Relaxed surfaces of BaTcO3 (P63/mmc)

Miller indices refer to the conventional cell with roughly a = 5.8 Å, c = 14.0 Å. A slab's termination, or an adsorbate's site, needn't be the most stable one. Unless it was free, the lattice is the bulk crystal's, which may come from another functional.

A (10-12) slab (18 Ba, 54 O and 18 Tc atoms, net moment 0.2 μB), relaxed in r2SCAN:
90
Lattice="5.7739 0 0 0 17.2837 0 0 0 29.4491" pbc="T T F"
O 1.439 6.258 8.105
O 4.335 6.258 8.105
Ba 0 8.521 8.658
O 2.887 8.624 8.727
O 0 11.226 8.665
Ba 2.887 11.347 8.735
Tc 2.887 6.561 9.094
O 2.887 4.712 10.014
Ba 0 5.057 9.987
O 1.49 12.902 10.491
O 4.284 12.902 10.491
O 1.565 7.257 10.643
O 4.209 7.257 10.643
Tc 0 11.529 10.552
O 1.442 10.14 10.734
O 4.332 10.14 10.734
Tc 2.887 14.298 10.676
O 1.544 15.788 10.735
O 4.23 15.788 10.735
Tc 2.887 8.742 10.755
Tc 2.887 2.97 10.924
Ba 0 0.635 11.247
O 2.887 1.034 11.503
O 1.196 3.152 11.646
O 4.578 3.152 11.646
Tc 2.887 16.433 12.049
Ba 0 8.568 12.628
Ba 0 14.352 12.582
O 2.887 14.396 12.59
O 0 5.627 12.707
Ba 2.887 5.838 12.674
O 2.887 8.655 12.747
O 0 11.589 12.712
Ba 2.887 11.567 12.779
Tc 0 3.657 13.2
O 1.425 16.756 13.41
O 4.349 16.756 13.41
O 0 1.804 13.942
Ba 2.887 1.94 14.189
O 1.351 4.26 14.567
O 4.423 4.26 14.567
Tc 0 5.764 14.75
O 1.451 7.174 14.725
O 4.323 7.174 14.725
Tc 2.887 8.604 14.725
O 1.451 10.034 14.724
O 4.323 10.034 14.724
Tc 0 11.443 14.699
Tc 0 17.246 14.725
O 1.351 12.947 14.882
O 4.423 12.947 14.882
Ba 2.887 15.268 15.26
O 0 15.404 15.507
O 1.425 0.452 16.039
O 4.349 0.452 16.039
Tc 0 13.55 16.249
O 0 5.619 16.737
Ba 2.887 5.641 16.67
O 2.887 8.553 16.702
O 0 11.581 16.742
Ba 0 8.639 16.821
Ba 2.887 11.369 16.776
O 2.887 2.812 16.859
Ba 0 2.856 16.867
Tc 2.887 0.775 17.4
O 1.196 14.055 17.803
O 4.578 14.055 17.803
O 2.887 16.173 17.946
Ba 0 16.573 18.202
Tc 2.887 14.237 18.525
O 1.544 1.419 18.714
O 4.23 1.419 18.714
O 1.442 7.068 18.715
O 4.332 7.068 18.715
Tc 2.887 8.466 18.694
Tc 2.887 2.909 18.773
O 1.565 9.951 18.806
O 4.209 9.951 18.806
Tc 0 5.679 18.897
O 1.49 4.306 18.958
O 4.284 4.306 18.958
O 2.887 12.496 19.435
Ba 0 12.151 19.462
Tc 2.887 10.646 20.355
Ba 2.887 5.861 20.714
O 2.887 8.583 20.722
O 0 5.981 20.784
Ba 0 8.687 20.791
O 1.439 10.95 21.344
O 4.335 10.95 21.344

A (10-10) slab (18 Ba, 54 O and 18 Tc atoms), relaxed in r2SCAN:
90
Lattice="5.7739 0 0 0 14.0965 0 0 0 30.8011" pbc="T T F"
O 2.887 10.62 7.959
Ba 0 10.862 7.981
Tc 0 7.179 8.386
O 1.535 8.141 8.413
O 4.238 8.141 8.413
O 1.475 12.855 8.877
O 4.299 12.855 8.877
O 0 5.644 9.374
Tc 2.887 9.25 9.405
Tc 2.887 11.912 9.489
Ba 2.887 1.2 9.666
Ba 2.887 5.58 9.709
O 0 1.143 9.771
O 1.555 10.47 10.263
O 4.219 10.47 10.263
O 1.428 3.496 10.52
O 4.346 3.496 10.52
O 2.887 8.09 11.08
Tc 0 2.248 11.244
Tc 0 4.722 11.243
Ba 0 12.932 11.215
O 2.887 12.972 11.272
Ba 0 8.442 11.351
O 1.455 5.918 11.986
O 4.319 5.918 11.986
O 1.466 1.17 12.139
O 4.308 1.17 12.139
Tc 2.887 7.053 12.829
Tc 2.887 0.013 12.949
O 0 3.631 12.883
Ba 2.887 10.618 12.853
Ba 2.887 3.509 12.951
O 0 10.625 12.997
O 1.462 8.211 13.658
O 4.312 8.211 13.658
O 1.455 12.979 13.764
O 4.319 12.979 13.764
Ba 0 5.762 14.543
O 2.887 5.929 14.51
Tc 0 9.3 14.539
O 2.887 1.14 14.614
Ba 0 1.33 14.599
Tc 0 11.895 14.574
O 1.35 10.576 15.317
O 4.424 10.576 15.317
O 1.537 3.528 15.487
O 4.237 3.528 15.487
Tc 2.887 4.847 16.23
O 0 8.189 16.19
Ba 2.887 8.378 16.205
Tc 2.887 2.252 16.265
Ba 2.887 12.81 16.261
O 0 12.977 16.293
O 1.432 5.931 17.04
O 4.342 5.931 17.04
O 1.425 1.162 17.145
O 4.349 1.162 17.145
O 2.887 3.577 17.807
Tc 0 7.061 17.855
Ba 0 10.557 17.853
O 2.887 10.68 17.921
Tc 0 0.004 17.975
Ba 0 3.569 17.951
O 1.421 8.218 18.665
O 4.353 8.218 18.665
O 1.432 12.966 18.818
O 4.342 12.966 18.818
Ba 2.887 1.394 19.453
O 0 5.924 19.531
Ba 2.887 5.884 19.589
Tc 2.887 9.296 19.56
Tc 2.887 11.77 19.561
O 0 1.042 19.723
O 1.459 10.544 20.283
O 4.315 10.544 20.283
O 1.333 3.422 20.541
O 4.441 3.422 20.541
O 2.887 8.191 21.033
Ba 0 8.248 21.137
Ba 0 12.628 21.094
Tc 0 4.863 21.314
Tc 0 2.202 21.399
O 2.887 12.692 21.43
O 1.412 5.807 21.927
O 4.362 5.807 21.927
Tc 2.887 0.131 22.417
O 1.351 1.093 22.39
O 4.422 1.093 22.39
O 0 3.571 22.845
Ba 2.887 3.815 22.822

A (11-23) slab (30 Ba, 90 O and 30 Tc atoms, net moment 4 μB), relaxed in r2SCAN with the first 63 atoms held:
150
Lattice="10.0007 0 0 5.0004 16.5445 0 0 0 29.3688" pbc="T T F"
Tc 8.334 6.394 12.162
Tc 10.001 12.011 12.225
Tc 6.667 1.083 12.287
Ba 3.334 1.876 12.775
O 4.173 4.713 12.81
O 9.174 4.701 12.829
Ba 5 7.497 12.84
O 9.891 7.497 12.84
O 8.347 12.979 12.82
O 12.446 15.819 12.759
O 8.347 2.014 12.86
O 4.173 10.281 12.869
O 9.174 10.293 12.85
Ba 13.334 13.117 12.904
O 7.446 15.719 12.92
Tc 6.667 13.911 13.392
Tc 10.001 2.983 13.455
Tc 8.334 8.599 13.517
O 1.654 3.951 14.049
O 7.555 6.791 13.989
Ba 11.667 9.393 14.005
O 10.828 12.229 14.04
O 0.827 1.265 14.08
O 5.827 1.253 14.099
Ba 6.667 4.089 14.134
O 6.654 9.531 14.089
O 5.827 12.217 14.059
O 5.11 15.013 14.069
Ba 10.001 15.013 14.069
O 2.555 6.691 14.15
Tc 3.334 4.883 14.622
Tc 5 10.499 14.684
Tc 6.667 16.116 14.747
Ba 8.334 0.365 15.234
O 7.446 14.307 15.219
O 3.347 0.503 15.319
O 4.173 3.19 15.289
O 9.174 3.201 15.27
O 4.891 5.985 15.299
Ba 10.001 5.985 15.299
O 4.173 8.781 15.31
O 9.174 8.77 15.329
O 13.347 11.468 15.279
Ba 8.334 11.606 15.364
O 12.446 14.208 15.38
Tc 5 1.471 15.914
Tc 11.667 12.399 15.852
Tc 3.334 7.088 15.977
O 2.555 5.279 16.448
O 6.654 2.44 16.509
Ba 6.667 7.882 16.464
O 11.655 8.02 16.549
O 5.827 10.718 16.5
O 10.828 10.706 16.519
Ba 5 13.502 16.529
O 10.11 13.502 16.529
O 10.828 16.298 16.54
Ba 1.667 2.578 16.594
O 7.555 5.18 16.61
O 5.827 16.286 16.559
Tc 8.334 3.372 17.082
Tc 10.001 8.988 17.144
Tc 11.667 14.605 17.207
O 5.381 16.452 6.584
Tc 1.003 0.261 8.104
O 2.352 1.619 8.081
O 2.557 7.391 8.286
Ba 5.032 1.496 9.162
O 10.105 1.556 9.199
O 5.817 15.273 9.214
O 10.53 15.287 9.229
O 5.98 4.215 9.284
O 12.342 9.902 9.29
Ba 11.5 12.469 9.252
Ba 6.516 6.814 9.355
Tc 3.325 7.993 9.676
Tc 1.822 2.355 9.894
Tc 4.837 13.66 9.94
O 13.107 14.493 10.053
O 4.902 9.075 10.158
O 3.365 3.465 10.32
O 7.359 0.77 10.414
Ba 8.285 3.447 10.382
O 9.07 6.167 10.361
O 9.235 11.672 10.421
O 4.106 11.907 10.394
O 2.441 0.742 10.54
O 4.235 6.297 10.453
Ba 10.059 9.01 10.481
Ba 8.337 14.702 10.521
Tc 11.58 15.482 10.824
Tc 5 4.461 10.948
Tc 3.323 10.145 10.965
O 2.515 8.286 11.445
O 5.999 13.622 11.521
O 5.077 0.031 11.627
Ba 9.91 0.045 11.616
O 5.814 2.769 11.63
O 10.844 2.872 11.562
O 6.629 5.459 11.634
O 7.556 8.225 11.626
Ba 6.675 10.908 11.578
O 10.814 13.74 11.573
Ba 1.718 5.6 11.704
O 11.682 11.06 11.683
O 9.17 1.652 17.7
O 4.177 1.764 17.719
Ba 5.094 4.387 17.726
O 9.934 4.416 17.742
O 8.312 9.937 17.729
O 12.42 12.777 17.743
Ba 8.274 15.521 17.656
O 9.192 7.26 17.775
O 3.998 7.431 17.823
Ba 3.309 10.108 17.796
O 7.432 12.681 17.821
O 13.343 15.498 17.819
Tc 6.627 10.85 18.374
Tc 5.002 16.541 18.434
Tc 8.427 5.509 18.535
O 1.624 1.013 18.936
O 7.641 3.687 18.946
Ba 11.636 6.373 18.854
Ba 9.931 11.971 18.858
Ba 6.671 1.137 19.039
O 5.872 9.135 18.992
O 10.763 9.304 18.953
O 10.791 14.708 19.033
O 5.114 12.021 19.059
O 5.844 14.769 19.082
O 2.471 3.772 19.188
O 6.907 6.548 19.255
Tc 5.149 7.321 19.392
Tc 3.29 1.892 19.628
Tc 6.773 13.078 19.601
O 4.213 0.173 20.047
O 9.034 0.279 20.093
O 4.27 5.722 20.055
O 9.447 5.781 20.126
Ba 8.501 8.488 20.112
O 7.561 11.268 20.089
Ba 13.382 14.288 20.18
O 4.913 2.906 20.326
Ba 10.051 2.883 20.301
O 8.338 13.928 20.415
Tc 9.806 15.068 20.718
Tc 3.476 4.091 20.811
O 2.513 2.364 21.32
O 11.114 14.703 21.818
O 2.84 4.772 22.24

A (20-21) slab (30 Ba, 90 O and 30 Tc atoms, net moment 1.1 μB), relaxed in r2SCAN with the first 77 atoms held:
150
Lattice="5.7739 0 0 2.887 28.633 0 0 0 30.536" pbc="T T F"
Tc 2.887 13.007 12.154
Ba 5.774 4.497 12.338
O 2.887 4.659 12.353
O 4.319 18.972 12.372
O 7.229 18.972 12.372
O 5.774 16.496 12.662
Ba 5.774 25.899 12.748
O 1.538 2.151 12.824
O 4.236 2.151 12.824
O 1.455 11.743 12.77
O 4.319 11.743 12.77
Ba 2.887 16.477 12.77
O 2.887 26.056 12.789
Tc 5.774 7.971 12.954
Tc 2.887 0.74 13.364
Tc 5.774 10.52 13.406
Tc 2.887 19.947 13.385
Tc 2.887 3.289 13.816
O 1.349 9.11 13.947
O 4.425 9.11 13.947
O 2.887 13.837 13.981
Ba 5.774 13.994 14.022
Ba 2.887 23.417 14
O 4.319 28.15 14
O 7.229 28.15 14
O 5.774 23.397 14.108
O 5.774 6.601 14.417
Ba 2.887 6.763 14.432
O 4.319 20.921 14.398
O 7.229 20.921 14.398
Tc 2.887 26.887 14.616
O 1.432 4.219 14.834
O 4.342 4.219 14.834
Ba 5.774 18.377 14.799
O 2.887 18.539 14.815
O 2.887 1.743 15.123
Ba 5.774 1.723 15.231
Ba 2.887 11.146 15.21
O 4.319 25.623 15.232
O 7.229 25.623 15.232
O 5.774 11.303 15.251
O 4.236 16.03 15.285
O 7.312 16.03 15.285
Tc 5.774 21.851 15.416
Tc 5.774 5.193 15.847
Tc 2.887 14.62 15.826
Tc 5.774 24.4 15.868
Tc 2.887 17.169 16.278
O 4.425 22.99 16.408
O 7.122 22.99 16.408
O 2.887 27.717 16.443
Ba 5.774 8.663 16.462
O 1.432 13.397 16.462
O 4.342 13.397 16.462
Ba 5.774 27.874 16.484
O 2.887 8.644 16.57
O 1.432 6.168 16.859
O 4.342 6.168 16.859
O 5.774 20.481 16.879
Ba 2.887 20.643 16.894
Tc 5.774 12.133 17.078
Ba 2.887 3.624 17.261
O 5.774 3.786 17.277
O 4.342 18.099 17.296
O 7.206 18.099 17.296
O 2.887 15.623 17.585
O 1.349 1.277 17.747
O 4.425 1.277 17.747
O 1.432 10.87 17.693
O 4.342 10.87 17.693
Ba 5.774 15.603 17.693
Ba 2.887 25.026 17.671
O 5.774 25.183 17.713
Tc 2.887 7.098 17.877
Tc 2.887 9.647 18.329
Tc 5.774 19.073 18.309
Tc 2.887 28.5 18.288
O 1.275 3.032 8.052
O 4.499 3.032 8.051
Tc 5.774 1.619 8.579
Tc 5.774 4.179 9.015
O 1.463 0.397 9.135
O 4.311 0.397 9.135
Ba 5.774 24.146 9.213
O 2.887 24.259 9.193
O 4.308 21.881 9.629
O 7.24 21.881 9.629
Tc 5.774 27.862 9.808
Ba 2.887 19.215 9.911
O 1.465 5.149 9.958
O 4.309 5.149 9.958
O 5.774 19.348 10.016
Ba 2.887 2.656 10.065
O 5.774 2.652 10.236
O 4.401 26.512 10.274
O 7.147 26.511 10.274
O 4.431 16.882 10.449
O 7.117 16.883 10.449
Tc 2.887 22.654 10.403
Tc 2.887 25.336 10.86
Tc 2.887 5.965 11.005
Tc 5.774 15.468 11.044
Tc 5.774 18.042 11.272
Ba 5.774 0.032 11.547
O 1.46 14.218 11.526
O 4.314 14.217 11.525
O 4.201 23.927 11.451
O 7.347 23.927 11.451
O 5.774 28.57 11.559
Ba 2.887 9.503 11.705
O 5.774 9.496 11.688
O 2.887 21.325 11.94
Ba 5.774 21.441 11.924
O 1.512 7.06 11.991
O 4.261 7.06 11.991
Tc 5.774 2.376 18.812
O 1.489 8.252 18.846
O 4.285 8.252 18.846
Ba 2.887 12.94 18.806
O 5.774 12.966 18.898
Ba 5.774 22.55 18.856
O 4.334 27.282 18.929
O 7.213 27.282 18.929
O 2.887 22.54 19.037
Ba 5.774 6.029 19.21
O 4.347 20.082 19.326
O 7.201 20.082 19.326
O 2.887 5.835 19.437
Tc 5.774 26.009 19.551
O 5.774 17.666 19.719
Ba 2.887 17.77 19.667
Ba 5.774 10.345 19.927
O 1.3 3.344 19.994
O 4.473 3.344 19.994
O 2.887 10.634 20.008
Ba 2.887 0.667 20.086
O 5.774 0.805 20.092
O 4.351 24.74 20.169
O 7.197 24.74 20.169
Tc 2.887 4.205 20.302
Tc 2.887 21.014 20.407
Tc 2.887 23.483 20.853
Ba 2.887 26.792 21.312
O 5.774 26.901 21.335
O 4.292 22.115 21.394
O 7.256 22.115 21.393
O 2.887 19.485 21.613
Ba 5.774 19.815 21.608
Ba 5.774 24.15 22.398
O 2.887 24.497 22.518

A (11-22) slab (24 Ba, 72 O and 24 Tc atoms), relaxed in r2SCAN:
120
Lattice="10.0007 0 0 0 15.2332 0 0 0 28.2754" pbc="T T F"
O 7.456 14.223 8.335
O 4.13 6.823 8.396
O 6.951 6.361 8.916
O 7.505 1.526 9.003
O 7.482 9.072 8.963
Tc 5.275 5.619 9.145
Ba 1.704 6.35 9.403
Ba 3.388 13.98 9.47
Tc 6.687 15.028 9.622
Tc 8.33 7.425 9.695
O 5.88 3.913 9.848
O 4.044 11.458 9.833
O 0.975 3.733 9.9
Ba 5.028 8.939 9.902
O 5.155 1.042 10.058
Ba 9.898 1.255 10.13
O 9.91 8.737 10.149
O 0.978 13.461 10.549
Tc 6.682 2.31 10.583
O 3.971 5.56 10.635
O 9.237 5.903 10.584
Tc 8.247 9.759 10.646
O 5.795 13.595 10.589
Ba 3.369 3.047 11.043
Ba 1.684 10.771 11.04
O 6.689 10.913 11.022
O 8.366 3.222 11.134
O 7.429 0.511 11.325
O 2.436 0.487 11.437
O 2.633 8.043 11.41
O 7.603 8.122 11.424
Tc 5.024 11.932 11.449
Tc 0.009 4.3 11.472
O 1.611 5.406 12.006
O 3.404 13.04 11.952
Ba 8.341 13.179 12.041
Ba 6.723 5.442 12.099
Tc 3.342 6.36 12.335
O 4.214 10.341 12.332
O 9.166 10.459 12.296
Tc 1.672 14.032 12.271
O 0.819 2.721 12.43
O 5.835 2.723 12.449
O 4.933 7.557 12.731
O 0.09 15.216 12.728
Ba 0.036 7.568 12.82
Ba 5.035 15.21 12.849
Tc 3.377 8.75 13.214
O 0.847 12.471 13.231
Tc 1.673 1.13 13.277
O 9.144 4.842 13.327
O 5.888 12.483 13.265
O 4.16 4.825 13.359
O 1.659 9.797 13.596
Ba 8.343 2.034 13.69
O 3.369 2.141 13.711
Ba 6.645 9.689 13.691
O 2.574 7.106 14.052
Tc 0.009 10.869 14.101
O 2.468 14.703 14.086
Tc 5.009 3.207 14.199
O 7.574 6.97 14.247
O 7.468 14.606 14.214
Ba 1.644 4.387 14.608
O 8.369 11.935 14.589
Ba 3.343 12.043 14.61
O 6.66 4.278 14.704
O 9.16 9.251 14.94
O 0.888 1.593 15.034
O 4.144 9.234 14.972
Tc 6.673 12.946 15.022
O 5.848 1.605 15.068
Tc 8.378 5.326 15.086
Ba 5.037 6.508 15.479
Ba 0.034 14.099 15.451
O 9.933 6.519 15.569
O 5.091 14.093 15.572
O 0.834 11.353 15.851
O 5.819 11.354 15.869
Tc 6.672 0.044 16.028
O 4.166 3.617 16.003
O 9.214 3.734 15.967
Tc 8.342 7.716 15.964
Ba 1.723 8.633 16.201
Ba 3.341 0.897 16.258
O 8.404 1.036 16.347
O 6.611 8.67 16.294
Tc 5.009 9.775 16.828
Tc 0.024 2.144 16.85
O 2.603 5.953 16.876
O 7.633 6.033 16.889
O 7.436 13.589 16.863
O 2.429 13.564 16.974
O 3.365 10.853 17.166
O 1.688 3.162 17.277
Ba 6.685 3.305 17.26
Ba 8.37 11.029 17.256
O 0.794 0.481 17.71
O 5.978 0.615 17.75
Tc 3.247 4.317 17.653
O 4.237 8.173 17.716
O 8.97 8.516 17.665
Tc 1.682 11.766 17.716
O 4.91 5.339 18.15
Ba 4.898 12.821 18.17
O 0.155 13.034 18.242
Ba 0.029 5.137 18.397
O 5.975 10.343 18.4
O 9.045 2.618 18.466
O 0.879 10.162 18.451
Tc 3.33 6.651 18.605
Tc 1.686 14.281 18.677
Ba 8.388 0.096 18.83
Ba 6.704 7.726 18.897
Tc 0.274 8.456 19.154
O 2.482 5.003 19.336
O 2.504 12.549 19.297
O 1.951 7.715 19.383
O 9.13 7.252 19.902
O 2.457 15.085 19.963

A (0001) slab (12 Ba, 36 O and 12 Tc atoms), relaxed in r2SCAN:
60
Lattice="5.7739 0 0 0 10.0007 0 0 0 29.8965" pbc="T T F"
Tc 0 0.036 8.421
O 0 8.236 8.722
O 1.514 0.978 8.77
O 4.26 0.978 8.77
O 2.887 3.372 9.159
Ba 0 3.498 9.19
O 1.432 5.965 9.174
O 4.342 5.965 9.174
Ba 2.887 8.237 9.384
Tc 2.887 1.753 10.049
Tc 0 6.646 10.013
Ba 2.887 4.972 11.333
O 2.887 0.078 11.41
O 1.521 2.418 11.388
O 4.253 2.418 11.388
O 0 5.152 11.393
O 1.3 7.523 11.43
O 4.474 7.523 11.43
Ba 0 0.021 11.638
Tc 2.887 1.642 12.673
Tc 0 6.688 12.723
Ba 0 3.343 13.663
Ba 2.887 8.329 13.662
O 1.437 0.835 13.831
O 4.337 0.835 13.831
O 2.887 3.34 13.774
O 1.453 5.816 13.787
O 4.321 5.816 13.787
O 0 8.342 13.857
Tc 2.887 4.989 14.895
Tc 0 0.012 15.002
O 2.887 6.659 16.04
O 0 1.66 16.122
O 1.45 4.166 16.066
O 4.324 4.166 16.066
O 1.434 9.185 16.109
O 4.34 9.185 16.109
Ba 2.887 1.657 16.234
Ba 0 6.672 16.234
Tc 0 3.358 17.223
Tc 2.887 8.313 17.173
Ba 2.887 4.979 18.259
O 1.366 2.583 18.509
O 4.408 2.583 18.509
O 0 4.922 18.486
O 1.587 7.479 18.466
O 4.187 7.479 18.466
O 2.887 9.849 18.503
Ba 0 0.029 18.564
Tc 0 3.247 19.848
Tc 2.887 8.355 19.884
Ba 0 6.764 20.512
Ba 2.887 1.502 20.706
O 0 1.628 20.738
O 1.455 9.036 20.722
O 4.319 9.036 20.722
O 1.373 4.023 21.126
O 4.401 4.023 21.126
O 2.887 6.765 21.174
Tc 2.887 4.965 21.476

A (20-21) slab (30 Ba, 90 O and 30 Tc atoms, net moment 0.9 μB), relaxed in r2SCAN with the first 61 atoms held:
150
Lattice="5.7739 0 0 2.887 28.633 0 0 0 29.383" pbc="T T F"
Tc 2.887 26.887 12.23
O 1.432 4.219 12.448
O 4.342 4.219 12.448
Ba 5.774 18.377 12.413
O 2.887 18.539 12.429
O 2.887 1.743 12.737
Ba 5.774 1.723 12.845
Ba 2.887 11.146 12.824
O 4.319 25.623 12.845
O 7.229 25.623 12.845
O 5.774 11.303 12.865
O 4.236 16.03 12.899
O 7.312 16.03 12.899
Tc 5.774 21.851 13.029
Tc 2.887 14.62 13.44
Tc 5.774 5.193 13.461
Tc 5.774 24.4 13.481
Tc 2.887 17.169 13.892
O 4.425 22.99 14.022
O 7.122 22.99 14.022
Ba 5.774 8.663 14.076
O 1.432 13.397 14.076
O 4.342 13.397 14.076
O 2.887 27.717 14.057
Ba 5.774 27.874 14.098
O 2.887 8.644 14.184
O 1.432 6.168 14.473
O 4.342 6.168 14.473
O 5.774 20.481 14.492
Ba 2.887 20.643 14.508
Tc 5.774 12.133 14.691
Ba 2.887 3.624 14.875
O 5.774 3.786 14.891
O 4.342 18.099 14.91
O 7.206 18.099 14.91
O 2.887 15.623 15.199
O 1.432 10.87 15.307
O 4.342 10.87 15.307
Ba 5.774 15.603 15.307
Ba 2.887 25.026 15.285
O 5.774 25.183 15.326
O 1.349 1.277 15.361
O 4.425 1.277 15.361
Tc 2.887 7.098 15.491
Tc 2.887 9.647 15.943
Tc 5.774 19.073 15.922
Tc 2.887 28.5 15.902
Tc 5.774 2.416 16.353
O 1.538 8.236 16.484
O 4.236 8.236 16.484
O 5.774 12.964 16.518
Ba 5.774 22.543 16.538
O 4.342 27.277 16.538
O 7.206 27.277 16.538
Ba 2.887 13.121 16.559
O 2.887 22.524 16.646
O 4.342 20.048 16.935
O 7.206 20.048 16.935
O 2.887 5.728 16.954
Ba 5.774 5.89 16.97
Tc 5.774 26.013 17.153
O 2.887 11.906 8.092
Ba 5.774 12.076 8.094
O 4.457 16.863 8.118
O 7.091 16.863 8.118
Tc 5.774 15.517 8.65
Tc 2.887 6.156 9.071
O 4.372 14.157 9.069
O 7.176 14.157 9.069
Tc 5.774 17.956 9.075
Ba 2.887 9.639 9.244
O 5.774 9.611 9.202
O 1.316 7.055 9.275
O 4.458 7.055 9.275
Tc 2.887 12.993 9.702
Ba 5.774 21.376 9.745
O 2.887 4.487 9.836
O 2.887 21.545 9.777
O 4.372 19.09 9.934
O 7.176 19.09 9.934
Ba 5.774 4.271 10.054
Ba 2.887 16.506 10.284
O 5.774 16.474 10.347
O 1.44 11.736 10.432
O 4.334 11.736 10.432
O 1.515 2.135 10.51
O 4.259 2.135 10.51
Tc 5.774 7.999 10.452
O 2.887 25.885 10.576
Ba 5.774 25.983 10.586
Tc 2.887 20.007 10.932
Tc 5.774 10.501 11.037
Tc 2.887 0.785 11.089
Tc 2.887 3.257 11.402
O 1.368 9.073 11.507
O 4.406 9.073 11.507
O 2.887 13.88 11.571
O 5.774 23.417 11.618
O 4.385 28.104 11.586
O 7.163 28.104 11.586
Ba 5.774 13.965 11.715
Ba 2.887 23.413 11.695
O 5.774 6.557 11.894
O 4.346 20.91 12.018
O 7.202 20.91 12.018
Ba 2.887 6.827 12.221
O 1.428 3.364 17.346
O 4.346 3.364 17.346
Ba 2.887 17.547 17.392
O 5.774 17.691 17.387
Ba 2.887 0.829 17.71
O 5.774 0.865 17.747
Ba 5.774 10.345 17.71
O 2.887 10.369 17.794
O 4.443 15.129 17.802
O 7.105 15.129 17.802
O 4.282 24.787 17.777
O 7.265 24.787 17.777
Tc 2.887 20.935 18.034
Tc 5.774 13.75 18.342
Tc 2.887 23.415 18.31
Tc 2.887 4.265 18.452
Ba 2.887 26.831 18.796
O 5.774 27.019 18.807
Tc 5.774 16.342 18.914
O 4.248 22.081 18.905
O 7.3 22.081 18.905
O 5.774 7.801 19.039
O 1.444 12.501 18.956
O 4.33 12.501 18.956
Ba 2.887 7.801 19.138
O 2.887 19.616 19.283
O 1.403 5.18 19.436
O 4.371 5.18 19.436
Ba 5.774 19.749 19.395
O 2.887 2.727 19.6
Ba 5.774 2.902 19.639
Tc 2.887 11.32 19.705
O 4.371 17.118 19.714
O 7.177 17.118 19.714
Ba 2.887 14.839 20.105
O 5.774 14.686 20.156
Tc 5.774 6.326 20.315
O 1.399 10.118 20.34
O 4.374 10.118 20.34
Tc 5.774 8.773 20.736
O 1.315 7.402 21.269
O 4.459 7.402 21.269
Ba 5.774 12.259 21.284
O 2.887 12.403 21.284

A (11-22) slab (24 Ba, 72 O and 24 Tc atoms), relaxed in r2SCAN:
120
Lattice="10.0007 0 0 0 15.2332 0 0 0 26.4861" pbc="T T F"
O 5.763 4.706 7.157
O 0.958 5.602 7.72
Ba 0.201 3.117 7.942
O 0.739 0.463 8.443
Tc 6.835 4.581 8.503
O 4.272 7.954 8.494
Ba 3.406 5.59 8.569
O 8.315 5.722 8.592
O 8.114 10.129 8.637
O 5.88 0.472 8.675
Tc 8.062 11.913 8.789
Ba 1.785 13.066 8.833
O 6.666 13.119 8.822
O 7.711 3.012 8.924
Tc 0.147 6.344 9.23
O 2.436 2.762 9.297
O 2.45 10.31 9.342
Tc 5.09 14.212 9.398
Ba 6.628 8.078 9.586
O 3.344 15.143 9.645
Ba 8.32 0.253 9.699
O 1.667 7.492 9.66
O 9.375 12.544 9.947
Tc 1.699 0.972 10.02
Tc 3.345 8.611 10.002
O 5.832 4.789 10.089
O 4.103 12.54 10.129
O 0.651 4.907 10.347
Ba 4.959 2.131 10.546
O 0.139 2.175 10.566
Ba 0.112 9.722 10.605
O 4.895 9.777 10.603
O 9.12 7.122 10.915
O 4.201 7.024 11.013
Tc 3.322 10.964 10.994
O 0.89 14.653 11.027
Tc 1.708 3.348 11.078
O 5.735 14.5 11.177
O 3.342 4.419 11.444
O 1.65 12.008 11.446
Ba 8.347 4.203 11.555
Ba 6.516 11.868 11.554
O 2.55 1.709 11.81
O 2.529 9.292 11.837
Tc 4.978 5.446 11.904
Tc 0.033 13.061 11.881
O 7.414 1.581 11.98
O 7.493 9.213 11.96
O 6.664 6.453 12.292
O 8.349 14.108 12.255
Ba 1.679 6.667 12.393
Ba 3.297 14.242 12.453
Tc 8.327 7.499 12.686
O 9.122 11.442 12.668
O 4.193 11.463 12.842
Tc 6.695 15.11 12.816
O 0.839 3.765 12.876
O 5.809 3.825 12.854
Ba 4.94 8.696 13.216
O 9.87 8.707 13.181
Ba 0.061 1.066 13.271
O 5.132 1.055 13.305
O 9.192 5.937 13.632
O 4.162 5.997 13.61
O 0.807 13.532 13.644
Tc 8.306 9.885 13.67
Tc 6.674 2.262 13.8
O 5.879 13.553 13.818
Ba 1.703 10.753 14.033
Ba 3.322 3.095 14.093
O 8.337 3.308 14.194
O 6.652 10.887 14.231
O 7.508 0.549 14.526
O 7.587 8.18 14.506
O 2.471 0.47 14.65
Tc 0.022 4.316 14.582
Tc 4.968 11.934 14.605
O 2.45 8.053 14.676
Ba 6.654 5.559 14.931
Ba 8.485 13.127 14.932
O 1.658 5.343 15.042
O 3.35 12.987 15.04
O 9.266 10.496 15.309
Tc 3.292 6.414 15.408
O 0.799 2.737 15.473
O 4.11 10.342 15.459
Tc 1.678 14.031 15.492
O 5.881 2.64 15.572
Ba 4.888 0.039 15.881
Ba 0.041 7.631 15.94
O 4.861 7.586 15.92
O 0.105 15.218 15.883
O 4.349 4.855 16.14
O 9.169 4.972 16.397
O 0.897 12.455 16.357
Tc 1.656 1.151 16.485
Tc 3.302 8.79 16.467
O 5.626 12.451 16.539
O 3.334 2.27 16.827
Ba 6.681 9.509 16.787
O 1.656 9.852 16.841
Ba 8.373 1.684 16.9
Tc 9.911 10.784 17.089
O 2.55 14.685 17.144
O 2.564 7 17.189
Tc 4.854 3.418 17.256
O 7.29 6.75 17.562
Ba 3.215 11.929 17.653
O 8.335 11.877 17.664
Tc 6.939 13.082 17.697
O 9.121 9.29 17.811
O 6.887 14.866 17.849
O 6.686 4.039 17.894
Ba 1.595 4.172 17.918
O 0.728 1.808 17.993
Tc 8.166 5.181 17.983
O 4.262 9.299 18.044
Ba 4.799 6.645 18.544
O 4.042 4.16 18.766
O 9.238 5.056 19.33
